Relaxed structures: Fm-3m CsH(100) on Cmc21 K2S3(110)

7 cells of CsH(100) on 3 of K2S3(110), with [013] along [1-1-2]; the film is strained by +1.2% and −4.4% in the plane and +0.2% along its normal. The learned potential PET-MAD placed the film on the substrate, for up to three pairs of terminations. DFT then relaxed up to 6 Å on each side of the interface, with the rest of the substrate held and the rest of the film rigid, and the same atoms of each slab alone.

The interface (42 Cs, 42 H, 48 K and 72 S atoms), relaxed in r2SCAN+rVV10:
204
Lattice="6.1305 7.3464 0 -12.2609 7.3464 0 0 0 56" pbc="T T F"
S -9.941 8.182 7.476
S -3.811 8.182 7.476
S 2.32 8.182 7.476
K -6.895 7.517 7.575
K -0.764 7.517 7.575
K 5.366 7.517 7.575
S 1.277 2.196 8.643
S -4.854 9.542 8.643
S 1.277 9.542 8.643
K -4.135 5.571 9.326
K 1.996 5.571 9.326
K -4.135 12.918 9.326
S -7.181 4.868 9.456
S -1.051 4.868 9.456
S -7.181 12.214 9.456
S 0.63 1.19 10.36
S -5.5 8.536 10.36
S 0.63 8.536 10.36
K -2.416 2.012 10.479
K -8.547 9.359 10.479
K -2.416 9.359 10.479
S -7.74 6.028 11.104
S -1.61 6.028 11.104
S 4.521 6.028 11.104
S -2.969 4.857 12.186
S 3.162 4.857 12.186
S -2.969 12.203 12.186
K -6.035 3.683 12.414
K 0.095 3.683 12.414
K -6.035 11.029 12.414
K -10.991 7.356 13.273
K -4.861 7.356 13.273
K 1.27 7.356 13.273
S -1.765 1.186 13.488
S -7.895 8.532 13.488
S -1.765 8.532 13.488
S -3.114 2.363 14.56
S -9.245 9.71 14.56
S -3.114 9.71 14.56
K -8.44 5.715 15.152
K -2.31 5.715 15.152
K 3.821 5.716 15.152
S -5.348 4.859 15.364
S 0.783 4.859 15.364
S -5.348 12.205 15.364
S -9.868 8.532 16.166
S -3.738 8.532 16.166
S 2.392 8.532 16.166
K -0.646 2.042 16.378
K -6.776 9.389 16.378
K -0.646 9.389 16.378
S -5.972 6.037 16.971
S 0.159 6.037 16.971
S -5.972 13.383 16.971
S -7.321 4.859 18.043
S -1.191 4.859 18.043
S -7.321 12.205 18.043
K -4.225 3.683 18.258
K 1.905 3.683 18.258
K -4.225 11.029 18.258
K -9.174 7.356 19.128
K -3.044 7.356 19.128
K 3.087 7.356 19.128
S 0.052 1.186 19.343
S -6.078 8.532 19.343
S 0.052 8.532 19.343
S -1.297 2.363 20.415
S -7.427 9.71 20.415
S -1.297 9.71 20.415
K -6.623 5.715 21.007
K -0.492 5.716 21.007
K -6.623 13.062 21.007
S -3.531 4.859 21.219
S 2.6 4.859 21.219
S -3.531 12.205 21.219
S -1.921 1.186 22.021
S -8.051 8.532 22.021
S -1.921 8.532 22.021
K 1.171 2.042 22.233
K -4.959 9.389 22.233
K 1.171 9.389 22.233
S -4.154 6.037 22.826
S 1.976 6.037 22.826
S -4.154 13.383 22.826
S -5.504 4.859 23.898
S 0.627 4.859 23.898
S -5.504 12.205 23.898
K -2.408 3.683 24.113
K -8.538 11.029 24.113
K -2.408 11.029 24.113
K -7.314 7.36 24.976
K -1.208 7.357 24.978
K 4.917 7.354 24.951
S -10.343 8.531 25.183
S -4.29 8.502 25.218
S 1.834 8.528 25.227
S 0.536 2.34 26.253
S -5.627 9.694 26.32
S 0.501 9.704 26.343
K -4.821 13.022 26.845
K 1.29 5.716 26.901
S -7.806 4.869 27.016
K -4.771 5.701 26.97
S -7.88 12.186 27.004
S -1.727 4.851 27.09
S -0.062 1.1 27.834
S -0.046 8.516 27.991
S -6.173 8.553 27.993
K -3.085 9.242 28.004
K -3.092 1.949 28.052
K -9.237 9.298 28.063
S 3.811 6.055 28.601
S -8.524 5.884 28.689
S -2.286 5.831 28.858
S -3.691 11.892 29.616
K -0.229 3.526 29.815
S 2.561 4.934 29.831
K -0.486 11.148 29.895
K -6.657 11.248 29.891
S -3.371 4.439 29.983
Cs -0.106 7.929 31.833
H 0.387 1.86 32.148
Cs 3.954 7.233 32.333
Cs -9.827 6.484 32.444
H -1.512 10.956 32.429
Cs -4.313 9.569 32.535
H -6.374 12.033 32.49
H -3.991 2.498 32.63
H -7.165 8.119 32.632
Cs -5.309 5.553 32.808
Cs -9.14 10.56 32.888
Cs -1.518 4.283 33.035
H 1.248 5.573 32.966
H -2.723 7.064 32.958
H -9.843 6.258 35.636
H 4.164 7.249 35.637
Cs -1.836 10.883 35.592
H -4.559 9.436 35.728
Cs -6.336 11.992 35.716
Cs 0.589 1.527 35.759
Cs -3.837 2.48 35.765
H -5.428 5.225 35.848
Cs -7.197 7.841 35.813
Cs 1.465 5.75 35.899
Cs -2.801 6.836 35.94
H -9.012 10.413 35.905
H -1.17 4.067 35.971
H -0.221 8.309 35.974
H 0.655 1.513 38.965
H -3.724 2.563 38.965
Cs -1.096 4.137 38.965
Cs -5.475 5.186 38.965
H 1.531 5.711 38.965
Cs -9.854 6.236 38.965
H -2.848 6.761 38.965
Cs 4.158 7.285 38.965
H -7.227 7.81 38.965
Cs -0.22 8.335 38.965
Cs -4.599 9.384 38.965
Cs -8.978 10.434 38.965
H -1.972 10.959 38.965
H -6.351 12.008 38.965
Cs 0.655 1.513 42.13
Cs -3.724 2.563 42.13
H -1.096 4.137 42.13
H -5.475 5.186 42.13
Cs 1.531 5.711 42.13
H -9.854 6.236 42.13
Cs -2.848 6.761 42.13
H 4.158 7.285 42.13
Cs -7.227 7.81 42.13
H -0.22 8.335 42.13
H -4.599 9.384 42.13
H -8.978 10.434 42.13
Cs -1.972 10.959 42.13
Cs -6.351 12.008 42.13
H 0.65 1.513 45.316
H -3.729 2.562 45.316
Cs -1.085 4.146 45.303
Cs -5.464 5.195 45.303
H 1.525 5.711 45.316
Cs -9.843 6.245 45.303
H -2.854 6.76 45.316
Cs 4.17 7.294 45.303
H -7.233 7.81 45.316
Cs -0.209 8.344 45.303
Cs -4.588 9.393 45.303
Cs -8.967 10.443 45.303
H -1.978 10.958 45.316
H -6.357 12.008 45.316
H -1.099 4.131 48.396
H -5.478 5.181 48.396
H -9.857 6.23 48.396
H 4.155 7.28 48.396
H -0.224 8.329 48.396
H -4.602 9.379 48.396
H -8.981 10.428 48.396
Cs 0.655 1.511 48.463
Cs -3.724 2.56 48.463
Cs 1.531 5.709 48.463
Cs -2.848 6.758 48.463
Cs -7.227 7.808 48.463
Cs -1.973 10.956 48.463
Cs -6.351 12.006 48.463

The strained slab of Fm-3m CsH(100) alone (42 Cs and 42 H atoms), relaxed in r2SCAN+rVV10:
84
Lattice="6.1305 7.3464 0 -12.2609 7.3464 0 0 0 30.24" pbc="T T F"
Cs -1.086 4.093 7.221
Cs -5.471 5.153 7.232
Cs -9.842 6.207 7.175
Cs 4.162 7.242 7.236
Cs -0.209 8.313 7.168
Cs -4.592 9.351 7.21
Cs -8.975 10.4 7.202
H 0.658 1.477 7.32
H -3.722 2.523 7.322
H 1.53 5.666 7.313
H -2.843 6.735 7.319
H -7.221 7.777 7.318
H -1.972 10.926 7.308
H -6.34 11.976 7.329
H -9.836 6.221 10.336
H -0.205 8.326 10.33
Cs 0.69 1.499 10.397
Cs -3.698 2.549 10.403
H -1.075 4.118 10.363
H -5.459 5.182 10.366
Cs 1.55 5.715 10.404
Cs -2.815 6.74 10.403
H 4.179 7.279 10.365
Cs -7.211 7.808 10.4
H -4.58 9.368 10.366
H -8.966 10.43 10.351
Cs -1.944 10.951 10.392
Cs -6.316 11.989 10.409
H 0.68 1.487 13.574
H -3.699 2.537 13.574
Cs -1.072 4.111 13.574
Cs -5.45 5.16 13.574
H 1.556 5.685 13.574
Cs -9.829 6.21 13.574
H -2.823 6.735 13.574
Cs 4.183 7.259 13.574
H -7.202 7.784 13.574
Cs -0.196 8.309 13.574
Cs -4.575 9.358 13.574
Cs -8.954 10.408 13.574
H -1.947 10.933 13.574
H -6.326 11.982 13.574
Cs 0.68 1.487 16.739
Cs -3.699 2.537 16.739
H -1.072 4.111 16.739
H -5.45 5.16 16.739
Cs 1.556 5.685 16.739
H -9.829 6.21 16.739
Cs -2.823 6.735 16.739
H 4.183 7.259 16.739
Cs -7.202 7.784 16.739
H -0.196 8.309 16.739
H -4.575 9.358 16.739
H -8.954 10.408 16.739
Cs -1.947 10.933 16.739
Cs -6.326 11.982 16.739
H 0.674 1.487 19.925
H -3.705 2.536 19.925
Cs -1.06 4.12 19.912
Cs -5.439 5.169 19.912
H 1.55 5.685 19.925
Cs -9.818 6.219 19.912
H -2.829 6.734 19.925
Cs 4.194 7.268 19.912
H -7.208 7.784 19.925
Cs -0.184 8.318 19.912
Cs -4.563 9.367 19.912
Cs -8.942 10.417 19.912
H -1.953 10.932 19.925
H -6.332 11.982 19.925
H -1.074 4.105 23.005
H -5.453 5.155 23.005
H -9.832 6.204 23.005
H 4.18 7.254 23.005
H -0.199 8.303 23.005
H -4.578 9.352 23.005
H -8.957 10.402 23.005
Cs 0.68 1.485 23.072
Cs -3.699 2.534 23.072
Cs 1.555 5.683 23.072
Cs -2.824 6.732 23.072
Cs -7.202 7.782 23.072
Cs -1.948 10.93 23.072
Cs -6.327 11.98 23.072
